Relaxed structures from a DFT study of interstitial H near the interface of amorphous HfO2 on amorphous InGaZn4O7

They can include metastable forms and reference structures, such as a clean host or a free molecule. Learned potentials proposed many of the starting structures, and made any amorphous part.

A periodic cell (Ga22HHf80In22O314Zn88, charge +1), relaxed in HSE06:
527
Lattice="11 11 0 -11 11 0 0 0 26.5684" pbc="T T T"
O -6.605 8.616 0.124
O 4.405 8.619 0.097
O -0.044 7.114 0.549
O -0.051 18.111 0.542
O 2.957 6.485 0.636
O 2.951 17.483 0.643
In 1.469 13.512 0.845
In 1.481 2.518 0.851
O -4.219 8.965 0.905
O 6.792 8.975 0.885
O -1.281 9.496 0.886
O -1.276 20.498 0.867
Zn 0.159 10.79 1.044
Zn 0.173 21.785 1.044
Zn -3.657 7.095 1.099
Zn -3.662 18.102 1.092
O -4.834 5.537 1.314
O -4.834 16.546 1.312
Zn -8.141 8.376 1.411
Zn 2.856 8.387 1.361
Zn -5.106 12.795 1.424
Zn 5.909 12.793 1.405
O 1.313 4.483 1.468
O -9.136 9.967 1.521
O 1.86 9.972 1.501
In 8 10.517 1.54
O -5.84 10.977 1.516
O 5.16 10.983 1.49
O 1.299 15.473 1.458
In -3.013 10.51 1.56
Zn 4.41 6.019 1.94
O -0.12 1.585 2.014
O -0.136 12.586 2.021
Zn 4.417 17.029 1.952
Zn -0.811 7.924 2.186
Zn -7.678 11.072 2.177
Zn 3.324 11.074 2.156
Zn -0.834 18.914 2.167
O -3.188 12.429 2.29
O 7.832 12.433 2.269
Zn -5.456 9.155 2.479
Zn 5.556 9.187 2.453
O -8.375 12.876 2.488
O 2.622 12.872 2.475
O -5.614 14.238 2.589
O 5.42 14.195 2.625
Ga -1.685 2.361 2.745
O -2.1 4.119 2.683
Zn -4.082 4.362 2.692
O -2.118 15.115 2.699
Zn -4.094 15.373 2.704
O -2.558 7.24 2.776
O 4.258 7.842 2.807
Ga -1.703 13.356 2.763
O -2.573 18.237 2.78
O -6.759 7.818 2.857
Zn 1.486 5.195 3.215
Zn 1.483 16.166 3.204
O 3.462 5.476 3.637
O -3.947 9.953 3.571
O 7.057 9.97 3.561
O 3.464 16.427 3.609
Zn 0.992 1.859 3.728
O 0.125 6.519 3.669
Zn 0.983 12.854 3.72
In -7.266 14.23 3.742
In 3.734 14.208 3.735
O 0.113 17.478 3.664
O -0.721 9.172 3.941
O -0.726 20.144 3.896
O -7.022 10.594 4.034
O 3.995 10.56 3.999
In -1.956 5.699 4.115
In -1.965 16.699 4.125
O 1.732 3.55 4.435
Zn -2.785 8.644 4.385
Zn 8.208 8.657 4.393
Zn -5.217 11.222 4.396
Zn 5.777 11.231 4.381
O 1.73 14.534 4.443
O -1.028 1.869 4.483
Ga 3.714 7.157 4.493
O -1.042 12.877 4.502
O -3.914 4.876 4.614
O -3.926 15.89 4.629
Ga 3.652 18.073 4.558
O 2.197 19.342 4.604
O 2.221 8.348 4.664
Zn -0.866 10.943 4.732
Zn 10.165 10.924 4.668
Ga 0.421 7.948 4.799
Ga 0.411 18.928 4.759
O -5.993 13.089 5.048
O -9.746 11.283 5.127
O 1.303 11.333 5.12
O 4.989 13.053 5.063
Ga -8.265 10.027 5.187
Ga 2.751 10.058 5.187
Zn -4.649 14.38 5.505
Zn 6.329 14.369 5.467
O -2.735 7.19 5.661
O -5.949 7.392 5.698
O 5.051 7.428 5.704
O -2.735 18.198 5.671
Zn 1.017 4.651 5.934
O -0.977 4.954 5.85
Zn 1.026 15.685 5.914
O -0.979 15.958 5.868
Zn -1.435 3.064 6.064
Zn -4.48 6.145 6.061
O 8.939 10.421 6.078
Zn -1.448 14.058 6.093
Zn -4.491 17.157 6.086
O -2.079 10.467 6.154
O 2.348 17.072 6.301
O -4.991 10.862 6.387
O 6.067 10.863 6.399
O 2.25 6.015 6.467
O 0.041 7.932 6.587
O 0.073 18.91 6.561
Ga 1.139 1.312 6.687
Ga 1.204 12.368 6.672
O 7.77 13.437 6.682
Zn -5.623 8.983 6.757
Zn 5.348 9.012 6.788
Ga 7.719 11.557 6.821
Zn -6.351 12.312 6.77
Zn 4.67 12.262 6.798
O -3.245 13.442 6.756
O 0.437 2.966 6.936
O -7.677 9.488 6.889
O 3.387 9.682 6.897
O 0.437 13.991 6.934
O -5.644 15.533 6.912
O 5.351 15.52 6.885
Ga -3.327 11.53 6.959
In -1.551 6.563 7.311
In -1.56 17.563 7.322
Zn -0.776 20.529 7.317
Zn -0.823 9.571 7.382
O -8.176 12.095 7.402
Zn 3.692 5.279 7.519
O 2.852 12.222 7.493
Zn 3.699 16.305 7.482
Zn 1.999 18.649 7.542
Zn 1.845 7.5 7.702
O 0.2 11.257 7.749
O 0.026 0.319 7.786
O -3.363 5.523 7.991
O -3.39 16.56 8.019
O -4.645 8.344 8.369
O 6.328 8.41 8.401
In -4.423 14.669 8.436
In 6.571 14.683 8.413
Ga -8.291 10.441 8.475
Ga 2.629 10.458 8.492
O -5.768 13.027 8.503
O 5.344 12.983 8.486
H 9.145 11.27 8.604
Zn 0.657 3.893 8.721
O -0.312 5.582 8.724
O 8.18 11.347 8.665
Zn 0.624 14.903 8.72
O -0.343 16.587 8.741
O -1.624 19.431 8.746
O -1.613 8.393 8.766
O -3.316 11.273 8.765
O 1.454 20.106 8.8
O 3.508 6.88 8.914
O 1.467 9.045 8.856
O 2.595 15.165 8.898
O 3.489 17.908 8.861
O 2.616 4.124 8.953
Zn -7.65 13.355 9.248
Zn 3.286 13.379 9.184
Ga 0.336 0.935 9.523
Zn -6.351 8.345 9.479
Zn 4.612 8.361 9.518
Ga 0.237 11.929 9.469
In -4.244 6.476 9.606
O -6.778 10.24 9.608
Zn -5.243 11.544 9.622
O 4.115 10.234 9.675
In -4.276 17.453 9.659
O -0.262 2.596 9.848
In 7.66 9.319 9.835
In -3.292 9.354 9.815
O -8.881 11.765 9.85
O -0.312 13.601 9.824
Zn 5.432 11.726 9.925
O 2.025 11.764 9.899
O 5.348 15.926 10.005
O -5.638 15.884 10.063
In -0.079 8.943 10.314
In -0.061 19.931 10.255
O -0.909 10.879 10.386
O 10.199 10.869 10.431
Zn -2.733 12.36 10.447
O -3.621 14.129 10.407
O 7.363 14.182 10.414
In 3.295 16.525 10.446
In 3.32 5.491 10.491
Ga -0.727 5.918 10.456
Zn 8.206 12.444 10.532
Ga -0.729 16.93 10.476
O -2.567 6.137 10.879
O -4.931 7.984 10.872
O 6.058 7.989 10.896
O -2.57 17.131 10.905
O 6.885 11.012 10.952
O 4.166 13.067 10.964
O 0.515 7.116 11.055
O -4.083 10.987 11.109
O -6.891 13.078 11.075
O 0.51 18.144 11.073
Zn -5.405 14.34 11.396
Zn 5.566 14.444 11.365
O -2.067 8.869 11.503
O -2.097 19.896 11.496
In 3.207 10.906 11.588
In -7.63 10.974 11.556
Zn -2.57 15.271 11.648
Zn -2.584 4.316 11.671
O -0.589 4.566 11.723
O -0.568 15.566 11.723
Zn -0.23 2.65 11.803
Zn -0.223 13.638 11.786
O -9.369 9.817 11.942
O 1.501 9.75 11.954
O 2.339 15.554 12.043
O 2.303 4.599 12.107
O 3.707 6.926 12.078
O 3.704 17.913 12.071
Zn 2.022 7.905 12.165
Zn 2.052 18.967 12.184
Zn -1.593 10.626 12.253
Zn 9.492 10.616 12.256
O -1.911 12.61 12.308
O 9.08 12.588 12.311
Zn 2.782 13.64 12.39
Zn -8.238 13.664 12.418
Zn -2.704 7.395 12.564
Ga -5.833 7.94 12.583
Ga 5.147 7.956 12.631
O -6.268 9.73 12.602
O 4.725 9.763 12.58
Zn -2.694 18.407 12.574
Zn 6.392 10.783 12.898
O 1.027 1.834 12.977
Zn -4.619 10.784 12.961
O 1.032 12.82 12.969
Zn 0.539 5.444 13.095
Zn 0.483 16.487 13.117
O -5.854 15.013 13.188
O 5.136 15.024 13.17
O -4.46 7.022 13.434
O 6.551 7.028 13.438
O 3.707 11.968 13.396
O -7.275 11.928 13.481
O -2.839 4.096 13.574
O -2.819 15.101 13.567
Zn 3.449 16.117 13.609
Zn 3.478 5.089 13.659
Zn -9.92 10.859 13.702
Zn 0.992 10.866 13.74
O 6.533 12.611 13.73
O 1.374 7.109 13.793
O -4.457 12.62 13.795
O 1.401 18.113 13.786
O -1.456 6.65 13.892
O -0.822 9.968 13.893
Ga -2.728 13.274 13.879
Ga 8.259 13.271 13.882
O -1.423 17.649 13.884
O -0.77 20.965 13.892
Zn -4.527 5.086 14.013
Zn -4.508 16.086 13.988
O 7.199 9.601 14.239
O -3.834 9.587 14.302
O 2.954 3.19 14.418
Zn -0.271 8.117 14.352
O 2.955 14.197 14.404
Zn -0.242 19.123 14.364
O -0.085 4.253 14.64
Zn -6.919 10.253 14.632
Zn 4.08 10.278 14.611
O -0.082 15.257 14.648
O -6.484 8.2 14.738
O 4.52 8.204 14.689
Hf -6.191 13.231 14.699
Hf 4.807 13.252 14.661
O -8.811 9.711 14.91
O 2.193 9.733 14.88
Hf 1.13 2.683 14.992
Hf 1.136 13.69 14.983
O -1.698 12.525 15.199
O 9.305 12.523 15.185
Hf -1.723 5.256 15.368
Hf 2.572 7.72 15.417
Hf -2.266 10.323 15.401
Hf 8.749 10.327 15.373
Hf -1.727 16.254 15.371
O 3.104 16.748 15.434
Hf 2.584 18.707 15.447
O 3.1 5.764 15.459
Hf -4.493 7.847 15.544
Hf 6.515 7.842 15.534
O -3.73 5.896 15.631
O -10.02 11.849 15.596
O 0.973 11.857 15.601
O -3.728 16.893 15.623
O -6.231 11.689 16.035
O 4.766 11.691 15.98
O 5.115 14.762 16.021
O -2.524 8.343 16.126
O -5.906 14.771 16.052
O -2.529 19.346 16.101
O -2.809 3.753 16.235
O 0.65 7.954 16.163
O -2.812 14.757 16.239
O 0.65 18.928 16.174
O 7.525 11.466 16.527
O -0.747 9.997 16.632
O -3.471 11.466 16.56
O -0.748 20.986 16.62
O 1.813 3.314 16.81
O 1.823 14.31 16.804
Hf -9.69 10.277 16.878
Hf 1.312 10.275 16.876
O -5.623 6.568 17.02
O 5.396 6.589 17.007
O -5.126 9.1 17.023
O 5.865 9.12 16.984
Hf 3.372 4.626 17.138
O -1.171 6.028 17.139
Hf 3.381 15.625 17.118
O -1.187 17.028 17.143
O -8.097 8.77 17.207
O 2.91 8.773 17.177
Hf -2.275 13.068 17.24
Hf 8.721 13.062 17.237
Hf -4.404 4.712 17.384
Hf -4.409 15.71 17.385
Hf -0.895 8.036 17.481
Hf -0.9 19.036 17.479
Hf -5.155 11.071 17.683
Hf 5.843 11.081 17.655
O -0.764 3.504 18.062
O -9.063 11.705 18.079
O 1.941 11.703 18.076
O -0.758 14.508 18.059
Hf -6.524 7.923 18.201
Hf 4.477 7.929 18.182
O -0.849 1.026 18.29
O 2.982 6.232 18.32
O -0.85 12.031 18.302
O -3.761 13.866 18.341
O 7.237 13.864 18.333
O 2.97 17.219 18.301
Hf 0.897 2.305 18.517
Hf 0.901 13.305 18.514
O -6.121 15.268 18.503
O 4.877 15.25 18.485
O 0.34 9.393 18.647
O -3.32 5.801 18.74
O -3.327 16.808 18.749
O 0.319 20.398 18.651
O -2.243 8.665 18.926
O -2.261 19.665 18.911
O -6.265 9.876 18.979
O 4.739 9.88 18.955
O -3.505 11.293 19.016
O 7.499 11.3 18.986
O 2.318 3.803 19.199
Hf -1.453 5.091 19.194
O -5.915 12.483 19.215
O 5.081 12.482 19.197
O 2.315 14.797 19.201
Hf -1.456 16.089 19.195
O 0.304 6.863 19.338
O 0.306 17.868 19.332
Hf -1.642 10.606 19.576
Hf 9.357 10.6 19.568
O -5.357 7.421 19.839
O 5.63 7.425 19.829
Hf 1.846 5.676 20.083
Hf -6.821 14.223 20.091
Hf 4.176 14.221 20.084
Hf 1.848 16.675 20.072
Hf -3.336 7.692 20.306
Hf 7.657 7.678 20.289
Hf -3.8 12.979 20.331
Hf 7.199 12.98 20.316
O -2.356 3.626 20.38
Hf 1.064 8.759 20.378
O -2.352 14.624 20.383
Hf 1.068 19.761 20.373
O 0.623 1.995 20.518
Hf 4.35 10.963 20.547
O 0.629 12.992 20.516
O 2.751 7.562 20.624
O -8.608 10.305 20.567
O 2.394 10.299 20.566
Hf -6.652 10.966 20.563
O 2.765 18.565 20.601
O -0.059 4.669 20.728
O -0.056 15.67 20.722
O 8.977 12.115 20.84
O -2.018 6.395 20.926
O -2.02 12.116 20.854
O -2.013 17.397 20.921
O -0.127 10.332 21.055
O -5.112 14.409 21.107
O 5.887 14.406 21.1
O -0.127 21.334 21.051
O 3.557 4.979 21.189
O -7.678 12.662 21.178
O 3.326 12.656 21.173
O 3.56 15.982 21.179
O -2.651 9.509 21.29
O 8.347 9.508 21.277
O -4.848 11.51 21.434
O 6.155 11.507 21.415
Hf -0.995 2.727 21.571
Hf -0.987 13.727 21.569
Hf -6.311 7.386 21.671
Hf 4.687 7.381 21.667
Hf -9.426 11.708 21.836
Hf 1.578 11.704 21.835
O -6.292 9.44 21.899
O 4.713 9.438 21.883
O -0.053 7.979 22.071
O 6.71 7.976 22.149
O -0.048 18.982 22.063
O -4.293 7.982 22.165
O 1.397 5.938 22.311
O 1.401 16.945 22.302
Hf -0.78 5.884 22.457
Hf -0.776 16.886 22.452
O -5.267 5.882 22.642
O 5.734 5.882 22.64
Hf -4.413 10.036 22.724
Hf 6.596 10.03 22.701
O -3.163 13.526 22.662
O 7.843 13.526 22.655
Hf -1.118 20.856 22.843
O -0.161 1.151 22.943
Hf -1.121 9.857 22.851
O -0.157 12.155 22.941
O 1.728 3.257 22.974
O -9.372 9.721 23
O 1.625 9.72 23.004
O 1.738 14.268 22.974
Hf -4.465 15.067 22.966
Hf 6.536 15.068 22.958
Hf 2.949 4.679 23.138
Hf 2.958 15.692 23.133
O -0.707 3.938 23.193
O -0.702 14.939 23.188
O -2.73 5.489 23.425
O 3.557 7.278 23.353
O -2.728 16.486 23.421
O 3.555 18.271 23.353
Hf 1.527 7.706 23.465
O 8.279 10.879 23.548
Hf 1.527 18.708 23.462
O -2.721 10.881 23.558
O -6.384 14.484 23.631
O 4.619 14.487 23.626
O -2.172 8.271 23.794
O -8.637 11.993 23.775
O 2.358 11.996 23.774
O -2.168 19.268 23.782
Hf -3.891 7.073 24.096
Hf -3.887 18.073 24.087
O -5.274 11.589 24.232
O 5.726 11.596 24.224
Hf 0.536 2.466 24.492
O -0.044 6.718 24.479
O -4.953 8.886 24.501
O 6.058 8.889 24.481
Hf 0.541 13.471 24.485
O -0.043 17.718 24.472
Hf -3.246 12.506 24.645
Hf 7.754 12.507 24.63
O -0.218 9.662 24.739
O -0.215 20.66 24.729
Hf 4.054 12.89 24.847
Zn -1.865 4.137 24.886
O 2.455 5.681 24.854
Hf -6.942 12.884 24.851
O 7.176 14.575 24.949
Zn -1.863 15.137 24.882
O 2.457 16.681 24.856
Hf -9.159 10.435 24.986
Hf 1.838 10.435 24.989
O -3.821 14.575 24.957
O -1.463 2.1 25.096
O -1.46 13.1 25.094
O 5.6 6.117 25.246
O -5.406 6.122 25.253
O 2.149 8.416 25.277
O 2.152 19.418 25.274
Hf 3.913 7.16 25.447
Hf -7.094 7.167 25.46
O 2.396 2.901 25.597
Hf -1.15 8.092 25.644
O 2.394 13.901 25.596
Hf -1.151 19.093 25.634
O -0.014 4.104 25.738
O 3.663 11.026 25.741
O -0.015 15.106 25.73
O -7.337 11.024 25.75
O -2.806 6.987 25.907
O -2.808 17.991 25.9
O 0.821 0.878 26.043
Hf 5.563 10.191 26.033
O 0.817 11.88 26.045
Hf -5.442 10.184 26.057
Zn 5.904 15.403 26.244
O -3.717 11.383 26.307
O 7.282 11.393 26.295
Zn -5.091 15.399 26.252
Hf 1.091 5.639 26.396
O -5.889 13.6 26.371
O 5.103 13.61 26.371
Hf 1.089 16.638 26.393
